Relaxed crystal structures

GaAsO2 (P63/mmc), relaxed in r2SCAN:
{"group": "P6_3/mmc", "cell": {"a": 2.967, "c": 12.589}, "sites": [["As", "2c", "1/3", "2/3", 0.25], ["Ga", "2a", 0, 0, 0], ["O", "4f", "1/3", "2/3", 0.0808]]}

InSbO2 (P63/mmc), relaxed in r2SCAN:
{"group": "P6_3/mmc", "cell": {"a": 3.312, "c": 13.48}, "sites": [["Sb", "2c", "1/3", "2/3", 0.25], ["In", "2a", 0, 0, 0], ["O", "4f", "1/3", "2/3", 0.0809]]}

BiGaO2 (P63/mmc), relaxed in r2SCAN:
{"group": "P6_3/mmc", "cell": {"a": 3.148, "c": 13.488}, "sites": [["Bi", "2c", "1/3", "2/3", 0.25], ["Ga", "2a", 0, 0, 0], ["O", "4f", "1/3", "2/3", 0.0719]]}

GaSbO2 (P63/mmc), relaxed in r2SCAN:
{"group": "P6_3/mmc", "cell": {"a": 3.088, "c": 13.164}, "sites": [["Sb", "2c", "1/3", "2/3", 0.25], ["Ga", "2a", 0, 0, 0], ["O", "4f", "1/3", "2/3", 0.075]]}

BiScO2 (P63/mmc), relaxed in r2SCAN:
{"group": "P6_3/mmc", "cell": {"a": 3.289, "c": 13.604}, "sites": [["Bi", "2c", "1/3", "2/3", 0.25], ["Sc", "2a", 0, 0, 0], ["O", "4f", "1/3", "2/3", 0.0743]]}
